Relaxed structures from a DFT study of N at the asymmetric 52.2° grain boundary (3 -4 0)/(2 -11 10) (Σ75) in CsCl-type RuAl

They can include metastable forms and reference structures, such as a clean host or a free molecule. Learned potentials proposed many of the starting structures, and made any amorphous part.

A form of the boundary (Al155N8Ru155), relaxed in r2SCAN:
318
Lattice="8.9491 0 0.0009 -2.983 14.9152 -0.014 2.0965 -1.013 31.8751" pbc="T T T"
Ru 4.481 7.427 -0.005
Ru -1.492 7.458 0
Ru 1.489 7.459 0.004
Al 0 5.366 0.275
Al 2.982 5.366 0.267
Al 5.97 5.364 0.265
Ru 1.487 3.277 0.591
Ru 4.474 3.285 0.599
Ru 7.46 3.28 0.595
Al -0.009 1.189 0.902
Al 2.984 1.199 0.911
Al 5.963 1.198 0.902
Ru -1.489 14.018 1.192
Ru 1.489 14.024 1.186
Ru 4.462 14.016 1.187
Al 0.007 11.927 1.478
Al 2.971 11.93 1.486
Al 5.966 11.935 1.495
Ru -1.488 9.847 1.818
Ru 1.496 9.842 1.819
Ru 4.477 9.849 1.814
Al 0 7.755 2.097
Al 3.004 7.755 2.093
Al 5.972 7.76 2.101
Ru 4.485 5.662 2.348
Ru 1.505 5.661 2.352
Ru 7.456 5.664 2.359
Al -0.002 3.577 2.689
Al 2.973 3.571 2.68
Al 5.966 3.58 2.69
Ru 1.477 1.489 2.994
Ru 4.475 1.496 3.003
Ru 7.433 1.491 3.003
Al 0.01 14.327 3.279
Al 2.959 14.318 3.287
Al 5.938 14.329 3.252
Ru -1.473 12.224 3.568
Ru 1.478 12.229 3.574
Ru 4.449 12.222 3.57
Al 0.003 10.152 3.937
Al 2.995 10.152 3.938
Al 5.978 10.152 3.905
Ru 1.517 8.068 4.159
Ru 4.498 8.069 4.205
Ru 7.477 8.078 4.195
Al 0.021 5.952 4.389
Al 3.025 5.959 4.406
Al 5.968 5.953 4.425
Ru 1.489 3.866 4.786
Ru 4.453 3.874 4.763
Ru 7.449 3.862 4.786
Al -0.035 1.807 5.09
Al 2.974 1.816 5.092
Al 5.919 1.825 5.146
Ru -1.509 14.66 5.336
Ru 1.466 14.645 5.406
Ru 4.418 14.654 5.394
Al 5.968 12.666 5.451
Al 0.004 12.534 5.643
Al 2.917 12.525 5.616
Ru 1.503 10.43 6.046
Ru 4.544 10.43 6.081
Ru -1.511 10.463 6.121
Al 6.013 8.304 6.301
Al 0.067 8.36 6.25
Al 3.045 8.362 6.269
Ru 7.522 6.23 6.464
Ru 1.555 6.27 6.461
Ru 4.523 6.209 6.561
Al 0.024 4.215 6.816
Al 5.929 4.15 6.799
Al 2.947 4.179 6.855
N 5.988 11.559 7.064
Al 8.916 -0.077 7.303
Al 2.896 0.08 7.326
Ru 1.396 2.15 7.328
Al 5.901 0.124 7.438
Ru 4.35 2.195 7.353
Ru 7.446 2.195 7.369
Ru 4.392 12.766 7.67
Ru -1.488 12.875 7.803
Ru 1.441 12.858 7.837
Al 2.961 10.765 8.115
Al 0.099 10.693 8.183
Al 3.036 6.389 8.439
Al 6.109 6.352 8.447
Al 0.163 6.469 8.393
Ru 7.609 8.455 8.398
Ru 1.664 8.593 8.479
N 8.886 1.553 8.558
Ru 4.606 8.505 8.588
Ru 6.042 10.679 8.745
Ru 1.208 0.419 9.6
N -1.203 10.149 9.579
Ru 3.099 13.785 9.631
Ru 5.165 1.588 9.664
Al 2.745 2.527 9.692
N 3.116 9.247 9.683
Al 5.715 13.209 9.666
Al 0.585 14.363 9.718
Ru 0.124 3.097 9.796
Al 7.517 0.951 9.915
Ru 4.177 4.622 9.851
Al 6.588 3.729 10.058
Al 1.523 5.222 10.427
Ru 7.813 6 10.385
Ru 2.935 7.42 10.644
Al 5.352 6.725 10.806
Al 0.409 7.988 10.76
Ru 6.88 8.784 10.843
Ru 1.999 10.133 11.012
Al 4.543 9.489 11.131
Al -0.44 10.807 11.239
Ru 6.048 11.473 11.373
Ru 1.189 12.719 11.42
Al 3.656 12.196 11.508
Al -1.326 13.588 11.616
Ru 3.096 0.787 11.747
Ru 5.115 14.293 11.736
Al 5.561 0.072 11.836
Al 0.6 1.49 11.928
Ru 7.06 2.168 12.027
Al 4.58 2.865 11.969
Ru 2.096 3.525 12.092
Al 8.531 4.25 12.262
Ru 6.022 4.916 12.402
Al 3.523 5.618 12.497
Ru 1.028 6.355 12.621
Al 7.463 7.053 12.765
Ru 4.973 7.765 12.944
Al 2.491 8.453 13.004
Ru 0.025 9.119 13.034
Al 6.519 9.817 13.26
Ru 4.016 10.522 13.328
Al 1.541 11.189 13.448
Ru -0.928 11.918 13.479
Al 5.541 12.61 13.643
Ru 3.05 13.301 13.702
Al 0.585 13.994 13.683
Ru 1.09 -0.207 13.852
Al 7.53 0.479 13.965
Ru 5.04 1.191 14.014
Al 2.56 1.875 14.068
Ru 9.025 2.57 14.188
Al 6.539 3.261 14.313
Ru 4.047 3.94 14.351
Al 1.564 4.636 14.454
Ru 8.017 5.345 14.601
Al 5.525 6.024 14.725
Ru 3.028 6.737 14.826
Al 0.534 7.444 14.943
Ru 7.004 8.127 15.087
Al 4.508 8.847 15.233
Ru 2.025 9.516 15.282
Al -0.455 10.213 15.375
Ru 6.01 10.914 15.514
Al 3.525 11.604 15.598
Ru 1.037 12.315 15.662
Al -1.442 12.993 15.756
Ru 5.019 13.704 15.885
Al 2.541 14.394 15.923
Ru 3.047 0.169 15.989
Al 9.508 0.88 16.118
Ru 7.029 1.558 16.212
Al 4.541 2.269 16.276
Ru 2.056 2.959 16.36
Al 8.521 3.66 16.499
Ru 6.041 4.357 16.592
Al 3.558 5.026 16.64
Ru 1.062 5.746 16.787
Al 7.532 6.429 16.931
Ru 5.038 7.136 17.048
Al 2.541 7.849 17.149
Ru 0.049 8.528 17.273
Al 6.502 9.237 17.42
Ru 4.019 9.933 17.523
Al 1.527 10.612 17.56
Ru -0.959 11.303 17.686
Al 5.506 11.998 17.806
Ru 3.026 12.682 17.859
Al 0.536 13.394 17.909
Ru 6.976 14.08 18.022
Al 7.481 -0.121 18.191
Ru 5.016 0.571 18.172
Al 2.525 1.263 18.231
Ru 8.994 1.955 18.395
Al 6.525 2.684 18.425
Ru 4.05 3.351 18.546
Al 1.547 4.056 18.614
Ru 8.041 4.754 18.84
Al 5.575 5.419 18.87
Ru 3.093 6.108 18.93
Al 0.603 6.82 19.109
Ru 7.038 7.518 19.253
Al 4.543 8.255 19.377
Ru 2.044 8.957 19.472
Al -0.465 9.623 19.612
Ru 5.97 10.348 19.782
Ru 1.006 11.705 19.847
Al 3.486 11.008 19.905
Al 7.466 12.383 19.946
Al 2.505 13.8 20.038
Ru 2.951 -0.42 20.137
Ru 4.97 13.086 20.127
Al 9.392 0.285 20.258
Al 4.41 1.677 20.366
Ru 6.877 1.154 20.454
Ru 2.018 2.399 20.501
Al 8.506 3.066 20.635
Al 3.523 4.384 20.743
Ru 6.067 3.74 20.862
Ru 1.186 5.089 21.031
Al 7.657 5.885 21.114
Al 2.714 7.148 21.068
Ru 5.131 6.453 21.23
Al 6.542 8.651 21.447
Ru 0.253 7.873 21.489
Al 1.478 10.144 21.816
Ru 3.889 9.251 22.023
Al 0.549 12.922 21.959
Ru 7.942 10.776 22.078
Al 7.481 -0.49 22.156
Ru 4.967 0.088 22.243
Al 2.351 0.664 22.208
N 4.95 4.626 22.191
Al 5.321 11.346 22.182
Ru 2.901 12.285 22.21
N 9.269 3.724 22.295
Ru 6.858 13.454 22.274
Ru 2.024 3.194 23.129
Ru 3.46 5.368 23.286
N -0.82 12.32 23.316
Ru 6.402 5.28 23.395
Al 1.957 7.521 23.427
Al 5.03 7.484 23.435
Ru 0.457 5.418 23.476
Al 7.903 7.404 23.481
Al 7.967 3.179 23.691
Al 5.105 3.108 23.759
Ru 6.625 1.015 24.037
Ru 9.554 0.998 24.071
Ru 3.674 1.107 24.204
Al 2.165 13.749 24.436
Ru 0.62 11.678 24.505
Ru 3.715 11.678 24.521
Ru 6.67 11.723 24.546
Al 5.17 13.793 24.548
Al -0.85 13.95 24.571
N 2.078 2.314 24.81
Al 5.119 9.694 25.019
Al 2.137 9.723 25.075
Al 8.042 9.658 25.058
Ru 3.543 7.664 25.313
Ru 0.544 7.642 25.41
Ru 6.511 7.603 25.413
Al 5.021 5.511 25.605
Al 7.999 5.512 25.623
Al 2.053 5.569 25.573
Ru 3.522 3.443 25.793
Ru 6.563 3.443 25.828
Ru 9.577 3.41 25.753
Al 8.062 1.339 26.231
Al 5.149 1.348 26.258
Al 2.098 1.207 26.423
Ru 3.648 -0.781 26.48
Ru 6.6 -0.772 26.468
Ru 9.575 -0.787 26.538
Al 2.147 12.048 26.728
Al 5.092 12.057 26.782
Al 8.101 12.066 26.784
Ru 0.617 10.011 27.088
Ru 3.613 9.999 27.111
Ru 6.577 10.007 27.088
Al 2.098 7.92 27.449
Al 5.041 7.914 27.468
Al 8.045 7.92 27.485
Ru 0.589 5.795 27.679
Ru 3.568 5.804 27.669
Ru 6.549 5.805 27.715
Al 5.071 3.721 27.936
Al 8.063 3.721 27.937
Al 2.088 3.721 27.969
Ru 6.588 1.644 28.3
Ru 9.539 1.648 28.306
Ru 3.617 1.651 28.304
Al 2.128 -0.456 28.622
Al 8.056 -0.455 28.595
Al 5.107 -0.445 28.587
Ru 0.633 12.382 28.871
Ru 3.591 12.376 28.871
Ru 6.589 12.384 28.88
Al 2.1 10.293 29.184
Al 5.093 10.301 29.194
Al 8.068 10.296 29.185
Ru 0.61 8.209 29.515
Ru 3.581 8.211 29.526
Ru 6.561 8.212 29.522
Al 2.094 6.113 29.773
Al 5.062 6.117 29.781
Al 8.066 6.118 29.777
Ru 3.589 4.024 30.06
Ru 6.57 4.031 30.055
Ru 9.554 4.026 30.056
Al 2.1 1.938 30.379
Al 5.095 1.943 30.388
Al 8.059 1.946 30.396
Ru 6.577 -0.151 30.688
Ru 3.604 -0.143 30.687
Ru 9.555 -0.145 30.682
Al 2.103 12.675 30.971
Al 5.082 12.674 30.963
Al 8.075 12.684 30.972
Ru 0.606 10.593 31.279
Ru 3.592 10.588 31.275
Ru 6.579 10.595 31.283
Al 2.096 8.509 31.608
Al 5.084 8.507 31.607
Al 8.066 8.507 31.599

A form of the boundary (Al155N8Ru155), relaxed in r2SCAN:
318
Lattice="8.9491 0 0.0035 -2.983 14.9152 -0.0026 1.8773 -0.8527 31.7485" pbc="T T T"
Ru -1.492 7.458 0
Ru 1.49 7.458 0.003
Al -0.003 5.364 0.261
Al 2.981 5.363 0.252
Al 5.967 5.363 0.253
Ru 1.484 3.276 0.574
Ru 4.472 3.282 0.575
Ru 7.456 3.278 0.582
Al -0.009 1.188 0.889
Al 2.983 1.193 0.901
Al 5.959 1.193 0.892
Ru -1.491 14.019 1.2
Ru 1.49 14.016 1.197
Ru 4.466 14.018 1.197
Al -0.005 11.931 1.507
Al 2.982 11.93 1.512
Al 5.976 11.936 1.511
Ru -1.488 9.845 1.827
Ru 1.497 9.845 1.83
Ru 4.485 9.849 1.83
Al 0.004 7.757 2.095
Al 3.003 7.759 2.091
Al 5.97 7.76 2.097
Ru 1.503 5.666 2.336
Ru 4.48 5.657 2.332
Ru 7.455 5.661 2.344
Al 0 3.577 2.674
Al 2.967 3.569 2.662
Al 5.956 3.576 2.676
Ru 1.468 1.481 2.98
Ru 4.467 1.495 2.992
Ru 7.436 1.49 2.982
Al 0.004 14.321 3.29
Al 2.956 14.314 3.287
Al 5.941 14.316 3.281
Ru -1.49 12.229 3.611
Ru 1.478 12.215 3.594
Ru 4.482 12.225 3.59
Al 5.989 10.15 3.948
Al 0 10.153 3.943
Al 3.009 10.152 3.945
Ru 1.525 8.08 4.166
Ru 4.498 8.06 4.2
Ru 7.471 8.072 4.184
Al 5.957 5.945 4.395
Al 0.025 5.954 4.37
Al 3.016 5.952 4.389
Ru 1.484 3.866 4.774
Ru 4.436 3.869 4.753
Ru 7.443 3.868 4.762
Al -0.041 1.796 5.07
Al 2.947 1.805 5.061
Al 5.919 1.823 5.116
Ru -1.535 14.628 5.358
Ru 1.468 14.646 5.419
Ru 4.421 14.645 5.375
Al 2.949 12.513 5.578
Al 5.994 12.51 5.667
Al -0.021 12.553 5.678
Ru 4.527 10.44 6.07
Ru -1.414 10.451 6.122
Ru 1.472 10.468 6.089
Al 0.067 8.373 6.239
Al 3.052 8.376 6.294
Al 6.013 8.373 6.32
Ru 1.552 6.28 6.443
Ru 7.497 6.26 6.421
Ru 4.523 6.232 6.527
Al 0.004 4.247 6.784
Al 5.918 4.175 6.774
Al 2.933 4.218 6.862
Al 8.886 -0.116 7.309
Al 2.869 0.141 7.277
Ru 1.37 2.186 7.293
Ru 4.321 2.221 7.328
Ru 7.427 2.227 7.306
Al 5.907 0.167 7.422
Ru 4.317 12.813 7.648
Ru 1.461 12.848 7.836
Ru -1.337 12.9 7.999
Al 3.001 10.539 8.093
Al 6.094 10.836 8.125
Al 6.102 6.398 8.416
Al 0.102 6.463 8.353
Al 3.09 6.519 8.427
Ru 7.656 8.493 8.405
Ru 1.589 8.56 8.444
Ru 0.093 10.672 8.446
N 8.847 1.633 8.507
Ru 4.694 8.574 8.601
N 2.988 12.112 9.104
N 0.169 12.387 9.365
Ru 1.144 0.52 9.574
Ru 5.095 1.76 9.636
Al 5.649 13.369 9.583
Al 2.665 2.628 9.673
Ru 0.056 3.197 9.733
Ru 2.998 14.02 9.677
Al 0.555 14.578 9.684
N 5.503 10.121 9.784
Al 7.461 1.104 9.882
Ru 4.098 4.706 9.856
Al 6.525 3.86 10.056
Al 1.467 5.309 10.384
Ru 7.768 6.088 10.375
Ru 2.823 7.469 10.625
Al 0.318 8.148 10.651
Ru 1.852 10.236 10.725
Al 5.26 6.806 10.761
Ru 6.769 8.864 10.758
Al 4.225 9.466 11.046
Al -0.55 10.881 11.126
Ru 5.938 11.509 11.2
Al 3.453 12.246 11.352
Ru 0.971 12.883 11.372
Al -1.482 13.707 11.592
Ru 2.989 0.897 11.737
Ru 4.994 14.359 11.688
Al 5.439 0.202 11.833
Al 0.492 1.573 11.899
Al 4.483 2.965 11.949
Ru 6.972 2.274 12.009
Ru 1.993 3.616 12.06
Al 8.446 4.339 12.233
Ru 5.922 5.013 12.375
Al 3.42 5.691 12.437
Ru 0.921 6.449 12.567
Al 7.359 7.131 12.715
Ru 4.852 7.841 12.906
Al 2.354 8.568 12.887
Ru -0.105 9.204 12.938
Al 6.394 9.907 13.177
Ru 3.912 10.619 13.198
Al 1.436 11.272 13.282
Ru -1.043 11.988 13.376
Al 5.444 12.684 13.546
Ru 2.936 13.376 13.604
Al 0.47 14.093 13.652
Ru 0.973 -0.107 13.817
Al 7.419 0.571 13.927
Ru 4.936 1.299 13.993
Al 2.455 1.973 14.038
Ru 8.926 2.669 14.157
Al 6.441 3.362 14.292
Ru 3.945 4.032 14.314
Al 1.468 4.735 14.408
Ru 7.921 5.437 14.563
Al 5.428 6.101 14.697
Ru 2.927 6.837 14.752
Al 0.43 7.54 14.871
Ru 6.889 8.216 15.012
Al 4.395 8.947 15.163
Ru 1.914 9.618 15.166
Al -0.564 10.302 15.282
Ru 5.901 11.003 15.423
Al 3.418 11.69 15.491
Ru 0.932 12.394 15.565
Al -1.538 13.077 15.666
Ru 4.919 13.79 15.807
Ru 2.937 0.269 15.941
Al 2.436 14.487 15.871
Al 9.394 0.983 16.081
Ru 6.924 1.665 16.182
Al 4.438 2.37 16.257
Ru 1.955 3.056 16.324
Al 8.42 3.757 16.465
Ru 5.941 4.442 16.582
Al 3.46 5.112 16.585
Ru 0.967 5.844 16.736
Al 7.426 6.52 16.877
Ru 4.929 7.222 16.996
Al 2.427 7.959 17.051
Ru -0.065 8.623 17.184
Al 6.387 9.324 17.339
Ru 3.911 10.028 17.434
Al 1.415 10.697 17.456
Ru -1.07 11.39 17.591
Al 5.401 12.087 17.709
Ru 2.92 12.76 17.755
Al 0.437 13.488 17.821
Ru 6.882 14.166 17.931
Al 7.386 -0.034 18.096
Ru 4.919 0.683 18.144
Al 2.412 1.376 18.201
Ru 8.899 2.072 18.371
Al 6.42 2.787 18.465
Ru 3.944 3.44 18.549
Al 1.462 4.153 18.57
Ru 7.961 4.856 18.81
Ru 3.003 6.219 18.842
Al 5.502 5.491 18.861
Al 0.497 6.929 19.032
Ru 6.935 7.61 19.18
Al 4.436 8.368 19.311
Ru 1.934 9.046 19.373
Al -0.59 9.721 19.514
Ru 5.863 10.444 19.688
Ru 0.884 11.786 19.738
Al 3.373 11.094 19.799
Al 7.364 12.486 19.849
Al 2.417 13.857 19.914
Ru 4.867 13.162 20.01
Ru 2.862 -0.299 20.059
Al 9.338 0.353 20.156
Ru 6.885 1.177 20.375
Al 4.403 1.813 20.396
Ru 1.918 2.55 20.547
Al 8.406 3.179 20.622
Al 3.631 4.594 20.702
Ru 6.004 3.824 21.023
Ru 1.087 5.195 20.99
Al 2.596 7.253 20.987
Al 7.538 5.911 21.097
Ru 5.033 6.59 21.123
Ru 0.088 7.971 21.373
Al 6.389 8.751 21.364
Al 1.331 10.199 21.692
Ru 3.758 9.354 21.892
Al 0.395 12.956 21.866
N 2.353 3.938 21.964
Ru 7.8 10.863 22.014
Al 7.301 -0.518 22.064
Ru 4.858 0.039 22.071
Al 5.191 11.432 22.075
Ru 2.761 12.3 22.111
Al 2.207 0.69 22.165
Ru 6.712 13.54 22.174
N 7.687 1.672 22.383
N 4.868 1.947 22.644
Ru 3.162 5.485 23.146
N -0.991 12.427 23.241
Ru 7.763 3.388 23.302
Ru 6.267 5.5 23.304
Ru 0.2 5.567 23.343
Al 4.766 7.541 23.32
Al 1.753 7.661 23.331
Al 7.754 7.596 23.394
Al 1.762 3.223 23.623
Ru 9.193 1.159 23.748
Al 4.855 3.52 23.654
Ru 6.395 1.211 23.912
Ru 3.539 1.247 24.099
Al 1.949 13.892 24.326
Ru 0.428 11.832 24.442
Ru 3.535 11.839 24.42
Al -1.03 14.175 24.439
Ru 6.486 11.874 24.454
Al 4.987 13.919 24.471
Al 4.923 9.841 24.886
Al 7.851 9.813 24.963
Al 1.938 9.885 24.974
Ru 3.333 7.828 25.221
Ru 0.359 7.799 25.326
Ru 6.304 7.78 25.304
Al 1.842 5.686 25.427
Al 4.804 5.683 25.454
Al 7.788 5.686 25.509
Ru 9.27 3.608 25.626
Ru 3.329 3.619 25.678
Ru 6.384 3.591 25.659
Al 1.862 1.55 26.081
Al 7.877 1.507 26.07
Al 4.907 1.546 26.169
Ru 6.388 -0.587 26.329
Ru 3.435 -0.586 26.373
Ru 9.391 -0.569 26.39
Al 1.937 12.236 26.632
Al 4.909 12.254 26.687
Al 7.897 12.263 26.677
Ru 0.412 10.192 26.986
Ru 3.42 10.191 26.994
Ru 6.372 10.193 26.974
Al 1.899 8.114 27.353
Al 4.84 8.107 27.359
Al 7.831 8.106 27.378
Ru 3.357 5.999 27.548
Ru 0.385 5.987 27.564
Ru 6.331 5.979 27.582
Al 1.867 3.91 27.799
Al 4.847 3.908 27.802
Al 7.856 3.907 27.805
Ru 9.346 1.83 28.137
Ru 3.374 1.834 28.158
Ru 6.378 1.844 28.153
Al 1.915 -0.257 28.466
Al 4.9 -0.255 28.461
Al 7.852 -0.261 28.458
Ru 0.42 12.569 28.765
Ru 3.389 12.565 28.756
Ru 6.387 12.579 28.768
Al 1.9 10.484 29.072
Al 4.889 10.49 29.086
Al 7.856 10.482 29.074
Ru 0.401 8.398 29.403
Ru 3.375 8.402 29.416
Ru 6.353 8.393 29.411
Al 1.886 6.299 29.651
Al 4.853 6.3 29.657
Al 7.852 6.303 29.652
Ru 3.371 4.21 29.917
Ru 6.359 4.215 29.917
Ru 9.344 4.215 29.921
Al 1.88 2.124 30.236
Al 4.874 2.129 30.236
Al 7.861 2.128 30.241
Ru 9.347 0.04 30.548
Ru 3.39 0.042 30.55
Ru 6.366 0.044 30.55
Al 4.873 12.866 30.847
Al 1.897 12.866 30.855
Al 7.865 12.871 30.859
Ru 0.4 10.781 31.165
Ru 3.384 10.778 31.173
Ru 6.371 10.784 31.174
Al 1.889 8.697 31.494
Al 4.875 8.697 31.495
Al 7.859 8.695 31.487
Ru 6.366 6.602 31.745
